Relaxed structures: Fd-3m SrPd2(100) on Fm-3m TiC(100)

4 cells of SrPd2(100) on 13 of TiC(100), with [01-1] along [015]; the film is strained by −0.4% and −0.4% in the plane and +0.7% along its normal. The learned potential PET-MAD placed the film on the substrate, for up to three pairs of terminations. DFT then relaxed up to 6 Å on each side of the interface, with the rest of the substrate held and the rest of the film rigid, and the same atoms of each slab alone.

The interface (78 C, 48 Pd, 24 Sr and 78 Ti atoms), relaxed in r2SCAN+rVV10:
228
Lattice="-9.1767 -6.1178 0 6.1178 -9.1767 0 0 0 38.4" pbc="T T F"
C -3.06 -12.236 7.263
C -0.001 -12.236 7.263
C -6.119 -9.177 7.263
C -3.06 -9.177 7.263
C -0.001 -9.177 7.263
C 3.058 -9.177 7.263
C -6.119 -6.118 7.263
C -3.06 -6.118 7.263
C -0.001 -6.118 7.263
C 3.058 -6.118 7.263
C -3.06 -3.059 7.263
C -0.001 -3.059 7.263
C -0.001 0 7.263
Ti -1.531 -13.764 7.364
Ti -4.59 -10.706 7.364
Ti -1.531 -10.706 7.364
Ti 1.528 -10.706 7.364
Ti -7.649 -7.647 7.364
Ti -4.59 -7.647 7.364
Ti -1.531 -7.647 7.364
Ti 1.528 -7.647 7.364
Ti 4.587 -7.647 7.364
Ti -4.59 -4.588 7.364
Ti -1.531 -4.588 7.364
Ti 1.528 -4.588 7.364
Ti -1.531 -1.529 7.364
C -1.531 -13.766 9.436
C -4.59 -10.707 9.436
C -1.531 -10.707 9.436
C 1.528 -10.707 9.436
C -7.649 -7.648 9.436
C -4.59 -7.648 9.436
C -1.531 -7.648 9.436
C 1.528 -7.648 9.436
C 4.587 -7.648 9.436
C -4.59 -4.589 9.436
C -1.531 -4.589 9.436
C 1.528 -4.589 9.436
C -1.531 -1.53 9.436
Ti -3.06 -12.234 9.453
Ti -0.001 -12.234 9.453
Ti -6.119 -9.175 9.453
Ti -3.06 -9.175 9.453
Ti -0.001 -9.175 9.453
Ti 3.058 -9.175 9.453
Ti 6.117 -9.175 9.453
Ti -6.119 -6.116 9.453
Ti -3.06 -6.116 9.453
Ti -0.001 -6.116 9.453
Ti 3.058 -6.116 9.453
Ti -3.06 -3.057 9.453
Ti -0.001 -3.057 9.453
Ti -1.53 -13.763 11.597
C -3.059 -12.236 11.589
C 0 -12.236 11.589
Ti -4.589 -10.704 11.597
Ti -1.531 -10.704 11.597
Ti 1.528 -10.704 11.597
C -6.118 -9.178 11.589
C -3.059 -9.178 11.589
C 0 -9.178 11.589
C 3.058 -9.178 11.589
Ti -7.648 -7.645 11.597
Ti -4.589 -7.645 11.597
Ti -1.531 -7.645 11.597
Ti 1.528 -7.645 11.597
Ti 4.587 -7.645 11.597
C -6.118 -6.119 11.589
C -3.059 -6.119 11.589
C 0 -6.119 11.589
C 3.059 -6.119 11.589
Ti -4.589 -4.586 11.597
Ti -1.53 -4.586 11.597
Ti 1.528 -4.586 11.597
C -3.059 -3.06 11.589
C 0 -3.06 11.589
Ti -1.531 -1.527 11.597
C 0 -0.001 11.589
Ti -3.059 -15.292 13.74
Ti -3.061 -12.231 13.741
Ti 0.001 -12.234 13.747
Ti -6.118 -9.174 13.747
Ti 3.054 -9.178 13.74
Ti -6.114 -6.113 13.745
Ti -0.004 -6.118 13.749
Ti 3.055 -6.116 13.746
Ti 0 -3.06 13.741
C -1.53 -13.762 13.766
C -4.591 -10.703 13.762
C -1.53 -10.706 13.768
C 1.528 -10.708 13.765
Ti -3.063 -9.174 13.751
Ti -0.004 -9.177 13.752
C -7.647 -7.644 13.763
C -4.588 -7.645 13.769
C -1.532 -7.646 13.764
C 1.525 -7.647 13.767
C 4.585 -7.644 13.758
Ti -3.06 -6.115 13.75
C -4.586 -4.585 13.769
C -1.532 -4.587 13.769
C 1.526 -4.587 13.766
Ti -3.063 -3.058 13.752
C -1.531 -1.529 13.769
C -3.06 -15.29 15.912
Ti -1.53 -13.769 15.878
C -3.062 -12.238 15.924
C -0.003 -12.241 15.928
Ti -4.591 -10.695 15.894
Ti -1.54 -10.706 15.878
Ti 1.527 -10.711 15.899
C -6.119 -9.169 15.926
C -3.067 -9.177 15.934
C -0.012 -9.182 15.924
C 3.062 -9.182 15.911
Ti -1.542 -7.654 15.905
Ti -7.648 -7.635 15.873
Ti -4.588 -7.644 15.881
Ti 1.514 -7.646 15.887
Ti 4.59 -7.646 15.861
C -6.118 -6.11 15.921
C -3.063 -6.112 15.943
C -0.006 -6.115 15.928
C 3.054 -6.113 15.914
Ti -4.584 -4.582 15.904
Ti -1.534 -4.581 15.883
Ti 1.531 -4.587 15.887
C -0.002 -3.05 15.924
Ti -1.519 -1.531 15.876
C -3.049 -3.056 15.951
Ti 3.061 -9.177 17.926
Ti -3.064 -15.272 17.988
Ti -3.073 -12.245 17.965
Ti -0.02 -12.241 17.976
Ti -3.078 -9.185 18.026
Ti -0.03 -9.209 17.999
Ti -6.128 -9.138 17.985
Ti -6.11 -6.122 17.977
Ti -3.064 -6.109 18.003
Ti -0.011 -6.098 17.982
Ti 3.062 -6.13 17.965
Ti -3.034 -3.051 18.04
Ti 0.021 -3.044 17.969
C -4.58 -10.7 18.092
C -1.529 -10.736 18.14
C 1.531 -10.696 18.065
C -1.555 -7.657 18.078
C -7.629 -7.643 18.102
C -4.612 -7.632 18.145
C 1.543 -7.646 18.084
C 4.564 -7.641 18.091
C -4.582 -4.589 18.128
C -1.519 -4.584 18.141
C 1.508 -4.574 18.098
C -1.539 -13.751 18.166
C -1.513 -1.52 18.2
Pd 1.488 -10.43 20.078
Pd -1.613 -7.907 20.119
Pd 1.064 -7.644 20.104
Pd 1.872 -4.9 20.118
Pd -4.626 -10.625 20.154
Pd -7.663 -5.439 20.179
Pd -4.71 -4.127 20.177
Pd -0.46 -1.319 20.201
Sr 3.908 -7.954 20.689
Sr -1.005 -4.483 20.794
Sr -1.538 -11.424 20.85
Sr -4.813 -7.348 20.851
Pd -0.033 -9.055 22.184
Pd -7.81 -7.57 22.166
Pd -6.266 -9.818 22.269
Pd -3.088 -14.416 22.421
Pd 1.303 -11.518 22.405
Pd -3.368 -4.598 22.444
Pd -4.606 -11.961 22.466
Pd -1.726 -6.864 22.494
Sr 1.394 -6.38 23.03
Sr -1.826 -1.73 23.003
Sr -6.321 -4.901 23.144
Sr -3.188 -9.416 23.236
Pd -0.554 -10.927 24.236
Pd 1.773 -9.437 24.21
Pd -5.925 -7.924 24.209
Pd 4.057 -7.898 24.246
Pd 0.93 -3.337 24.158
Pd -2.779 -12.498 24.298
Pd -3.638 -6.444 24.31
Pd -1.33 -4.844 24.266
Sr -5.554 -10.964 25.203
Sr -0.858 -7.913 25.22
Sr -8.6 -6.455 25.164
Sr -3.983 -3.328 25.234
Pd -0.926 -12.892 26.199
Pd -2.456 -10.595 26.199
Pd 3.663 -9.833 26.199
Pd -3.985 -8.303 26.199
Pd 2.133 -7.536 26.199
Pd -5.515 -6.006 26.199
Pd 0.604 -5.244 26.199
Pd -0.926 -2.947 26.199
Sr -3.988 -13.276 27.149
Sr 0.6 -10.217 27.149
Sr -7.047 -8.688 27.149
Sr -2.459 -5.629 27.149
Pd -4.362 -10.21 28.194
Pd -2.082 -8.691 28.198
Pd 0.227 -7.151 28.194
Pd -7.42 -5.622 28.194
Pd 2.506 -5.632 28.198
Pd -5.141 -4.103 28.198
Pd -2.832 -2.563 28.194
Pd -0.552 -1.044 28.198
Sr -1.693 -11.748 29.044
Sr 2.895 -8.69 29.044
Sr -4.752 -7.16 29.044
Sr -0.164 -4.101 29.044
Pd -3.243 -14.386 30.098
Pd -4.727 -12.158 30.093
Pd 1.345 -11.328 30.098
Pd -6.302 -9.798 30.098
Pd -0.138 -9.099 30.093
Pd -7.786 -7.57 30.093
Pd -1.714 -6.739 30.098
Pd -3.197 -4.511 30.093
Sr -3.217 -9.453 31.2
Sr 1.372 -6.394 31.2
Sr -6.276 -4.864 31.2
Sr -1.687 -1.806 31.2

The strained slab of Fd-3m SrPd2(100) alone (48 Pd and 24 Sr atoms), relaxed in r2SCAN+rVV10:
72
Lattice="-9.1767 -6.1178 0 6.1178 -9.1767 0 0 0 24" pbc="T T F"
Pd -4.383 -10.209 6.646
Pd -2.085 -8.677 6.646
Pd 0.205 -7.15 6.646
Pd -7.442 -5.621 6.646
Pd 2.504 -5.618 6.646
Pd -5.144 -4.088 6.646
Pd -2.854 -2.562 6.646
Pd -0.555 -1.03 6.646
Sr -1.707 -11.738 6.966
Sr 2.881 -8.679 6.966
Sr -4.766 -7.149 6.966
Sr -0.178 -4.091 6.966
Pd -3.249 -14.39 8.49
Pd -4.748 -12.141 8.49
Pd 1.34 -11.331 8.49
Pd -6.308 -9.802 8.49
Pd -0.159 -9.082 8.49
Pd -7.807 -7.553 8.49
Pd -1.719 -6.743 8.49
Pd -3.218 -4.494 8.49
Sr -3.235 -9.442 9.339
Sr 1.353 -6.383 9.339
Sr -6.294 -4.853 9.339
Sr -1.706 -1.794 9.339
Pd -2.835 -12.49 10.391
Pd -0.574 -10.982 10.39
Pd 1.753 -9.431 10.391
Pd -5.894 -7.901 10.391
Pd 4.014 -7.923 10.39
Pd -3.633 -6.394 10.39
Pd -1.306 -4.843 10.391
Pd 0.955 -3.335 10.39
Sr -5.529 -10.972 11.319
Sr -0.941 -7.913 11.319
Sr -8.588 -6.384 11.319
Sr -4 -3.325 11.319
Pd -0.939 -12.884 12.349
Pd -2.469 -10.587 12.348
Pd 3.649 -9.825 12.349
Pd -3.998 -8.295 12.349
Pd 2.119 -7.528 12.348
Pd -5.528 -5.998 12.348
Pd 0.59 -5.236 12.349
Pd -0.94 -2.939 12.348
Sr -4.002 -13.268 13.298
Sr 0.586 -10.209 13.298
Sr -7.061 -8.68 13.298
Sr -2.472 -5.621 13.298
Pd -4.375 -10.202 14.343
Pd -2.095 -8.683 14.347
Pd 0.213 -7.143 14.343
Pd -7.434 -5.614 14.343
Pd 2.493 -5.624 14.347
Pd -5.154 -4.095 14.347
Pd -2.846 -2.555 14.343
Pd -0.566 -1.036 14.347
Sr -1.707 -11.741 15.193
Sr 2.881 -8.682 15.193
Sr -4.766 -7.152 15.193
Sr -0.178 -4.093 15.193
Pd -3.257 -14.378 16.247
Pd -4.74 -12.15 16.242
Pd 1.331 -11.319 16.247
Pd -6.316 -9.79 16.247
Pd -0.152 -9.091 16.242
Pd -7.799 -7.562 16.242
Pd -1.728 -6.731 16.247
Pd -3.211 -4.503 16.242
Sr -3.23 -9.445 17.349
Sr 1.358 -6.386 17.349
Sr -6.289 -4.856 17.349
Sr -1.701 -1.798 17.349

The interface (78 C, 48 Pd, 24 Sr and 78 Ti atoms), relaxed in r2SCAN+rVV10:
228
Lattice="-9.1767 -6.1178 0 6.1178 -9.1767 0 0 0 38.4" pbc="T T F"
C -3.06 -12.236 7.029
C -0.001 -12.236 7.029
C -6.119 -9.177 7.029
C -3.06 -9.177 7.029
C -0.001 -9.177 7.029
C 3.058 -9.177 7.029
C -6.119 -6.118 7.029
C -3.06 -6.118 7.029
C -0.001 -6.118 7.029
C 3.058 -6.118 7.029
C -3.06 -3.059 7.029
C -0.001 -3.059 7.029
C -0.001 0 7.029
Ti -1.531 -13.764 7.129
Ti -4.59 -10.706 7.129
Ti -1.531 -10.706 7.129
Ti 1.528 -10.706 7.129
Ti -7.649 -7.647 7.129
Ti -4.59 -7.647 7.129
Ti -1.531 -7.647 7.129
Ti 1.528 -7.647 7.129
Ti 4.587 -7.647 7.129
Ti -4.59 -4.588 7.129
Ti -1.531 -4.588 7.129
Ti 1.528 -4.588 7.129
Ti -1.531 -1.529 7.129
C -1.531 -13.766 9.202
Ti -3.06 -12.234 9.218
Ti -0.001 -12.234 9.218
C -4.59 -10.707 9.202
C -1.531 -10.707 9.202
C 1.528 -10.707 9.202
Ti -6.119 -9.175 9.218
Ti -3.06 -9.175 9.218
Ti -0.001 -9.175 9.218
Ti 3.058 -9.175 9.218
Ti 6.117 -9.175 9.218
C -7.649 -7.648 9.202
C -4.59 -7.648 9.202
C -1.531 -7.648 9.202
C 1.528 -7.648 9.202
C 4.587 -7.648 9.202
Ti -6.119 -6.116 9.218
Ti -3.06 -6.116 9.218
Ti -0.001 -6.116 9.218
Ti 3.058 -6.116 9.218
C -4.59 -4.589 9.202
C -1.531 -4.589 9.202
C 1.528 -4.589 9.202
Ti -3.06 -3.057 9.218
Ti -0.001 -3.057 9.218
C -1.531 -1.53 9.202
Ti -1.53 -13.763 11.363
C -3.059 -12.236 11.355
C 0 -12.236 11.355
Ti -4.589 -10.704 11.363
Ti -1.531 -10.704 11.363
Ti 1.528 -10.704 11.363
C -6.118 -9.178 11.355
C -3.059 -9.178 11.355
C 0 -9.178 11.355
C 3.058 -9.178 11.355
Ti -7.648 -7.645 11.363
Ti -4.589 -7.645 11.363
Ti -1.531 -7.645 11.363
Ti 1.528 -7.645 11.363
Ti 4.587 -7.645 11.363
C -6.118 -6.119 11.355
C -3.059 -6.119 11.355
C 0 -6.119 11.355
C 3.059 -6.119 11.355
Ti -4.589 -4.586 11.363
Ti -1.53 -4.586 11.363
Ti 1.528 -4.586 11.363
C -3.059 -3.06 11.355
C 0 -3.06 11.355
Ti -1.531 -1.527 11.363
C 0 -0.001 11.355
Ti -3.057 -15.288 13.513
C -1.529 -13.763 13.537
Ti -3.057 -12.232 13.523
Ti -0.004 -12.238 13.519
C -4.583 -10.705 13.529
C -1.53 -10.707 13.547
C 1.525 -10.71 13.533
Ti -6.11 -9.176 13.513
Ti -3.055 -9.18 13.522
Ti -0.002 -9.183 13.519
Ti 3.055 -9.178 13.504
C -1.528 -7.651 13.528
C -7.644 -7.643 13.527
C -4.586 -7.647 13.54
C 1.529 -7.649 13.528
C 4.589 -7.646 13.534
Ti -6.117 -6.113 13.512
Ti -3.057 -6.123 13.509
Ti 0.001 -6.123 13.507
Ti 3.066 -6.115 13.511
C -4.591 -4.589 13.535
C -1.531 -4.59 13.524
C 1.536 -4.587 13.525
Ti -3.064 -3.06 13.511
Ti 0.003 -3.057 13.494
C -1.532 -1.529 13.52
Ti -7.641 -7.638 15.634
Ti -4.584 -7.648 15.648
Ti 1.529 -7.648 15.636
Ti 4.594 -7.648 15.645
Ti -1.525 -4.59 15.62
Ti 1.54 -4.585 15.625
C 0.004 -3.056 15.648
Ti -1.535 -1.53 15.623
Ti -1.543 -13.768 15.681
C -3.058 -12.241 15.717
C 0.002 -12.241 15.721
Ti -4.584 -10.703 15.683
Ti -1.526 -10.711 15.671
Ti 1.528 -10.722 15.665
C -6.114 -9.17 15.701
C -3.053 -9.175 15.72
C 0.005 -9.184 15.712
C 3.056 -9.184 15.668
Ti -1.518 -7.651 15.671
C -6.116 -6.121 15.705
C -3.052 -6.117 15.688
C 0.011 -6.113 15.676
C 3.058 -6.117 15.688
Ti -4.582 -4.588 15.653
C -3.057 -3.068 15.695
C -0.003 -0.002 15.692
Ti -0.005 -3.041 17.646
Ti 3.061 -9.187 17.683
Ti -3.037 -6.096 17.722
Ti 0.035 -6.092 17.732
Ti 3.036 -6.127 17.735
Ti 0.014 -12.258 17.778
Ti -3.075 -12.247 17.799
C -4.581 -10.709 17.833
Ti -6.133 -9.156 17.77
Ti -3.048 -9.168 17.783
Ti 0.024 -9.175 17.784
C -1.517 -7.641 17.844
Ti -6.11 -6.129 17.753
Ti -3.015 -3.086 17.787
C -1.523 -1.538 17.843
Ti -0.038 -0.043 17.78
C -1.535 -13.762 17.888
C -1.519 -10.709 17.941
C 1.528 -10.707 17.892
C -7.653 -7.671 17.883
C 4.543 -7.679 17.907
C -4.585 -7.625 17.946
C 1.561 -7.641 17.878
C -4.57 -4.618 17.9
C -1.502 -4.562 17.876
C 1.514 -4.576 17.9
Pd -1.155 -7.288 19.841
Pd -1.984 -14.054 19.884
Pd 1.88 -10.92 19.923
Pd -4.736 -10.714 19.857
Sr 3.586 -8.049 20.548
Sr 0.652 -4.037 20.478
Sr -1.367 -10.924 20.613
Sr -4.289 -6.928 20.611
Pd 0.638 -6.66 21.93
Pd -4.643 -3.504 21.939
Pd -2.355 -1.952 21.881
Pd -0.003 -0.424 21.879
Pd 3.029 -5.135 22.029
Pd -3.929 -9.674 22.118
Pd -6.824 -5.15 22.08
Pd -1.615 -8.15 22.196
Sr 1.127 -9.632 22.824
Sr -1.995 -5.042 22.801
Sr -3.425 -12.735 22.872
Sr -6.627 -8.174 22.954
Pd 4.178 -9.265 23.838
Pd -0.432 -2.408 23.824
Pd -0.413 -12.323 23.885
Pd 2.613 -7.028 23.883
Pd -4.957 -5.447 23.919
Pd 1.055 -4.719 23.86
Pd -1.978 -10.086 23.964
Pd -3.542 -7.75 23.953
Sr -3.478 -2.761 24.827
Sr -5.033 -10.481 24.915
Sr -0.422 -7.369 24.898
Sr -8.087 -5.846 24.877
Pd -2.341 -11.975 25.854
Pd -0.047 -10.445 25.854
Pd 2.247 -8.916 25.854
Pd -5.4 -7.386 25.854
Pd 4.541 -7.386 25.854
Pd -3.106 -5.857 25.854
Pd -0.812 -4.327 25.854
Pd 1.483 -2.798 25.854
Sr -2.731 -8.905 26.839
Sr 1.858 -5.846 26.839
Sr -5.79 -4.317 26.839
Sr -1.201 -1.258 26.839
Pd -2.722 -13.887 27.803
Pd -4.236 -11.616 27.828
Pd 1.866 -10.829 27.803
Pd -5.781 -9.299 27.803
Pd 0.352 -8.557 27.828
Pd -7.295 -7.028 27.828
Pd -1.193 -6.24 27.803
Pd -2.707 -3.969 27.828
Sr -1.217 -11.187 28.809
Sr 3.372 -8.128 28.809
Sr -4.276 -6.599 28.809
Sr 0.313 -3.54 28.809
Pd -3.852 -9.703 29.701
Pd -1.567 -8.176 29.695
Pd 0.736 -6.644 29.701
Pd -6.911 -5.115 29.701
Pd 3.022 -5.117 29.695
Pd -4.626 -3.588 29.695
Pd -2.323 -2.056 29.701
Pd -0.037 -0.529 29.695
Sr -3.497 -12.738 31.062
Sr 1.092 -9.679 31.062
Sr -6.556 -8.149 31.062
Sr -1.967 -5.09 31.062
Pd -0.448 -12.329 31.445
Pd 4.141 -9.27 31.445
Pd -3.507 -7.741 31.445
Pd 1.082 -4.682 31.445

The strained slab of Fd-3m SrPd2(100) alone (48 Pd and 24 Sr atoms), relaxed in r2SCAN+rVV10:
72
Lattice="-9.1767 -6.1178 0 6.1178 -9.1767 0 0 0 25.6" pbc="T T F"
Pd -2.711 -13.897 7.173
Pd -4.206 -11.648 7.201
Pd 1.901 -10.862 7.178
Pd -1.223 -6.179 7.22
Sr -1.184 -11.218 7.559
Sr 3.398 -8.141 7.555
Sr -4.188 -6.559 7.68
Sr 0.235 -3.569 7.672
Pd -3.893 -9.626 8.927
Pd -6.867 -5.166 8.93
Pd 2.981 -5.04 8.926
Pd 0.006 -0.581 8.931
Pd -1.559 -8.169 8.954
Pd 0.74 -6.634 8.954
Pd -4.603 -3.609 8.953
Pd -2.301 -2.071 8.957
Sr -3.47 -12.757 9.85
Sr 1.1 -9.667 9.825
Sr -6.534 -8.166 9.887
Sr -1.957 -5.085 9.93
Pd -0.417 -12.365 10.832
Pd -1.941 -10.088 10.834
Pd 4.172 -9.304 10.835
Pd 2.657 -7.02 10.834
Pd -3.483 -7.771 10.852
Pd -4.992 -5.505 10.856
Pd 1.11 -4.707 10.852
Pd -0.401 -2.442 10.858
Sr -4.995 -10.466 11.815
Sr -0.402 -7.413 11.832
Sr -8.061 -5.866 11.82
Sr -3.488 -2.788 11.832
Pd -2.324 -11.988 12.813
Pd -0.03 -10.458 12.813
Pd 2.264 -8.929 12.813
Pd -5.383 -7.399 12.813
Pd 4.559 -7.399 12.813
Pd -3.089 -5.87 12.813
Pd -0.795 -4.34 12.813
Pd 1.5 -2.811 12.813
Sr -2.714 -8.918 13.798
Sr 1.875 -5.86 13.798
Sr -5.773 -4.33 13.798
Sr -1.184 -1.271 13.798
Pd -2.705 -13.901 14.762
Pd -4.219 -11.629 14.788
Pd 1.883 -10.842 14.762
Pd -5.764 -9.312 14.762
Pd 0.37 -8.57 14.788
Pd -7.278 -7.041 14.788
Pd -1.176 -6.253 14.762
Pd -2.689 -3.982 14.788
Sr -1.2 -11.2 15.769
Sr 3.389 -8.142 15.769
Sr -4.259 -6.612 15.769
Sr 0.33 -3.553 15.769
Pd -3.835 -9.716 16.66
Pd -1.55 -8.189 16.654
Pd 0.753 -6.658 16.66
Pd -6.894 -5.128 16.66
Pd 3.039 -5.13 16.654
Pd -4.609 -3.601 16.654
Pd -2.305 -2.069 16.66
Pd -0.02 -0.542 16.654
Sr -3.479 -12.751 18.021
Sr 1.109 -9.692 18.021
Sr -6.539 -8.163 18.021
Sr -1.95 -5.104 18.021
Pd -0.43 -12.342 18.405
Pd 4.158 -9.283 18.405
Pd -3.489 -7.754 18.405
Pd 1.099 -4.695 18.405

The interface (78 C, 48 Pd, 24 Sr and 78 Ti atoms), relaxed in r2SCAN+rVV10:
228
Lattice="-9.1767 -6.1178 0 6.1178 -9.1767 0 0 0 38.4" pbc="T T F"
C -3.06 -12.236 7.496
C -0.001 -12.236 7.496
C -6.119 -9.177 7.496
C -3.06 -9.177 7.496
C -0.001 -9.177 7.496
C 3.058 -9.177 7.496
C -6.119 -6.118 7.496
C -3.06 -6.118 7.496
C -0.001 -6.118 7.496
C 3.058 -6.118 7.496
C -3.06 -3.059 7.496
C -0.001 -3.059 7.496
C -0.001 0 7.496
Ti -1.531 -13.764 7.597
Ti -4.59 -10.706 7.597
Ti -1.531 -10.706 7.597
Ti 1.528 -10.706 7.597
Ti -7.649 -7.647 7.597
Ti -4.59 -7.647 7.597
Ti -1.531 -7.647 7.597
Ti 1.528 -7.647 7.597
Ti 4.587 -7.647 7.597
Ti -4.59 -4.588 7.597
Ti -1.531 -4.588 7.597
Ti 1.528 -4.588 7.597
Ti -1.531 -1.529 7.597
C -1.531 -13.766 9.669
Ti -3.06 -12.234 9.686
Ti -0.001 -12.234 9.686
C -4.59 -10.707 9.669
C -1.531 -10.707 9.669
C 1.528 -10.707 9.669
Ti -6.119 -9.175 9.686
Ti -3.06 -9.175 9.686
Ti -0.001 -9.175 9.686
Ti 3.058 -9.175 9.686
Ti 6.117 -9.175 9.686
C -7.649 -7.648 9.669
C -4.59 -7.648 9.669
C -1.531 -7.648 9.669
C 1.528 -7.648 9.669
C 4.587 -7.648 9.669
Ti -6.119 -6.116 9.686
Ti -3.06 -6.116 9.686
Ti -0.001 -6.116 9.686
Ti 3.058 -6.116 9.686
C -4.59 -4.589 9.669
C -1.531 -4.589 9.669
C 1.528 -4.589 9.669
Ti -3.06 -3.057 9.686
Ti -0.001 -3.057 9.686
C -1.531 -1.53 9.669
Ti -1.53 -13.763 11.83
C -3.059 -12.236 11.822
C 0 -12.236 11.822
Ti -4.589 -10.704 11.83
Ti -1.531 -10.704 11.83
Ti 1.528 -10.704 11.83
C -6.118 -9.178 11.822
C -3.059 -9.178 11.822
C 0 -9.178 11.822
C 3.058 -9.178 11.822
Ti -7.648 -7.645 11.83
Ti -4.589 -7.645 11.83
Ti -1.531 -7.645 11.83
Ti 1.528 -7.645 11.83
Ti 4.587 -7.645 11.83
C -6.118 -6.119 11.822
C -3.059 -6.119 11.822
C 0 -6.119 11.822
C 3.059 -6.119 11.822
Ti -4.589 -4.586 11.83
Ti -1.53 -4.586 11.83
Ti 1.528 -4.586 11.83
C -3.059 -3.06 11.822
C 0 -3.06 11.822
Ti -1.531 -1.527 11.83
C 0 -0.001 11.822
C -1.534 -13.766 13.999
Ti -3.061 -12.237 13.976
Ti -0.003 -12.233 13.973
C -4.591 -10.704 13.995
C -1.531 -10.705 13.991
C 1.526 -10.707 13.997
Ti -6.121 -9.172 13.979
Ti -3.063 -9.174 13.978
Ti -0.002 -9.18 13.97
Ti 3.059 -9.18 13.976
Ti 6.115 -9.177 13.979
C 4.588 -7.652 13.988
C -7.649 -7.646 14.006
C -4.593 -7.644 13.993
C -1.535 -7.642 13.999
C 1.528 -7.647 13.993
Ti -6.121 -6.121 13.975
Ti -3.062 -6.115 13.97
Ti -0.005 -6.112 13.976
Ti 3.057 -6.115 13.973
C -4.588 -4.586 14.008
C -1.531 -4.582 14.002
C 1.525 -4.584 13.994
Ti -3.057 -3.056 13.977
Ti -0.003 -3.057 13.98
C -1.534 -1.53 14.011
Ti -1.529 -13.766 16.115
Ti -4.591 -10.701 16.116
Ti -1.546 -10.703 16.104
Ti 1.536 -10.72 16.112
C -0.006 -9.169 16.134
Ti -7.66 -7.65 16.126
Ti -4.588 -7.65 16.114
Ti 4.585 -7.654 16.102
Ti -1.533 -7.642 16.106
Ti 1.523 -7.647 16.097
C 3.054 -6.121 16.137
Ti -4.587 -4.572 16.095
Ti -1.538 -4.571 16.118
Ti 1.524 -4.581 16.108
Ti -1.538 -1.54 16.132
C -3.059 -12.232 16.154
C 0.006 -12.244 16.155
C -6.125 -9.174 16.167
C -3.064 -9.172 16.173
C 3.052 -9.192 16.162
C -6.12 -6.108 16.157
C -3.059 -6.103 16.156
C -0.009 -6.115 16.155
C -3.066 -3.059 16.203
C -0.01 -3.053 16.182
C -0.005 -0.01 16.168
Ti -0.002 -9.179 18.142
Ti -3.053 -12.234 18.205
Ti -0.004 -12.229 18.198
Ti -6.122 -9.167 18.224
Ti 3.034 -9.188 18.211
Ti 6.099 -9.161 18.217
Ti -6.117 -6.131 18.179
Ti -3.044 -6.103 18.17
Ti -0.014 -6.099 18.203
Ti 3.053 -6.137 18.16
C -4.607 -10.718 18.312
C -1.525 -10.698 18.303
Ti -3.063 -9.162 18.26
C 1.54 -7.65 18.326
C 4.586 -7.665 18.273
C -4.595 -7.632 18.309
C 1.51 -4.596 18.323
Ti -0.002 -3.082 18.252
Ti -3.075 -3.049 18.325
C -1.556 -13.751 18.351
C 1.475 -10.697 18.375
C -7.631 -7.654 18.39
C -1.544 -7.63 18.375
C -1.515 -4.579 18.41
C -4.58 -4.602 18.541
C -1.553 -1.521 18.458
Pd -4.638 -10.884 20.339
Pd -1.246 -13.908 20.411
Pd 1.279 -7.755 20.393
Pd -1.505 -7.569 20.495
Pd -7.826 -7.497 20.472
Pd -1.327 -1.629 20.605
Pd -4.727 -3.788 20.71
Sr -0.679 -10.554 20.756
Sr 4.547 -7.835 20.79
Sr -4.55 -6.691 20.768
Sr 1.676 -4.892 20.9
Sr -1.786 -4.563 21.307
Pd -3.196 -9.389 21.765
Sr 2.223 -9.925 22.216
Sr -2.669 -12.397 22.643
Sr -5.998 -8.483 22.642
Pd 0.23 -2.504 22.973
Pd 0.345 -12.135 23.226
Pd -2.662 -7.341 23.23
Pd 5.01 -9.329 23.322
Pd 3.43 -6.911 23.336
Pd -4.269 -5.16 23.306
Pd -1.208 -9.776 23.533
Pd 1.936 -4.71 23.666
Sr 0.274 -7.189 23.99
Sr -7.276 -5.745 24.197
Sr -2.59 -2.804 24.391
Sr -4.202 -10.296 24.542
Pd 3.042 -8.813 25.242
Pd -4.652 -7.217 25.209
Pd -3.819 -13.406 25.273
Pd -1.502 -11.85 25.33
Pd 0.805 -10.309 25.259
Pd -2.345 -5.7 25.306
Pd -0.081 -4.173 25.29
Pd -7.002 -8.721 25.357
Sr -1.933 -8.771 26.306
Sr 2.656 -5.712 26.306
Sr -4.992 -4.183 26.306
Sr -0.403 -1.124 26.306
Pd -1.941 -13.729 27.265
Pd -3.451 -11.461 27.268
Pd 2.647 -10.67 27.265
Pd -5 -9.14 27.265
Pd 1.137 -8.402 27.268
Pd -6.51 -6.872 27.268
Pd -0.412 -6.081 27.265
Pd -1.922 -3.813 27.268
Sr -0.406 -11.067 28.295
Sr 4.182 -8.008 28.295
Sr -3.465 -6.479 28.295
Sr 1.123 -3.42 28.295
Pd -5.361 -11.056 29.144
Pd -3.092 -9.541 29.144
Pd -0.773 -7.997 29.144
Pd -8.42 -6.468 29.144
Pd 1.496 -6.482 29.144
Pd -6.151 -4.953 29.144
Pd -3.832 -3.409 29.144
Pd -1.562 -1.894 29.144
Sr -2.702 -12.595 30.657
Sr 1.886 -9.536 30.657
Sr -5.761 -8.007 30.657
Sr -1.173 -4.948 30.657
Pd 0.354 -12.203 31.004
Pd -1.169 -9.922 31.002
Pd 4.942 -9.144 31.004
Pd -2.705 -7.615 31.004
Pd 3.419 -6.863 31.002
Pd -4.228 -5.334 31.002
Pd 1.884 -4.556 31.004
Pd 0.36 -2.275 31.002
